Relaxed point defects in GaInAs2 (Pna21)

Each is one defect in a periodic cell, named by the atoms that it adds and removes. Nearby atoms may have rearranged, and its site needn't be the most stable one. Unless it was free, the lattice is the bulk crystal's, which may come from another functional.

One Ga vacancy (As32Ga15In16), relaxed in r2SCAN:
63
Lattice="-7.1722 -8.3108 6.832 7.1722 -8.3108 6.832 7.1722 8.3108 6.832" pbc="T T T"
As 0.677 -3.004 2.624
Ga 3.022 -3.103 3.381
Ga -0.509 -0.962 3.397
In 2.84 1.024 3.368
As 3.086 -3.229 5.859
As -0.5 -0.942 5.88
As -0.697 -5.303 6.045
As 2.891 1.138 6.032
As -4.472 -7.177 6.122
As 2.907 -7.184 6.056
Ga 0.558 -7.275 6.817
Ga -3.072 -5.262 6.799
Ga 4.21 -5.22 6.8
In 0.621 -3.135 6.833
In 4.196 -1.029 6.817
Ga 4.146 3.112 6.814
As 7.667 -7.396 9.024
As 0.512 -7.374 9.287
As -3.092 -5.121 9.277
As 4.125 -5.102 9.276
As 7.683 0.935 9.284
As 4.081 3.199 9.291
As 0.676 -11.343 9.476
As -2.92 -9.426 9.453
As 4.302 -9.447 9.458
As 7.846 -3.051 9.454
As 0.682 -3.02 9.483
As 4.253 -1.126 9.47
Ga 3.029 -11.412 10.233
Ga -0.583 -9.36 10.235
In 2.983 -7.285 10.215
In 6.611 -5.295 10.207
In -0.639 -5.194 10.237
Ga 3.035 -3.125 10.24
Ga 10.189 -3.123 10.221
Ga 6.6 -1.066 10.223
In 10.136 1.027 10.244
In 6.546 3.131 10.226
Ga -0.561 -1.039 10.312
In 2.956 1.033 10.335
As 3.069 -11.534 12.704
As -0.512 -9.276 12.707
As 3.071 -3.201 12.711
As 10.27 -3.187 12.7
As 6.647 -0.947 12.696
As -0.386 -0.702 12.747
As -0.609 -13.817 12.936
As 2.911 -7.177 12.869
As -0.679 -5.267 12.886
As 6.497 -5.295 12.871
In 0.587 -11.538 13.631
In 0.589 -3.019 13.628
In 4.158 -0.962 13.63
In 11.485 -1.008 13.631
In 4.21 -9.348 13.66
Ga 0.579 -7.267 13.651
Ga 7.737 -7.262 13.671
Ga 4.156 -5.198 13.653
In 7.798 -3.124 13.657
As 7.689 -7.372 16.127
As 4.113 -5.104 16.123
As 4.282 -9.449 16.307
In 6.551 -5.202 17.151
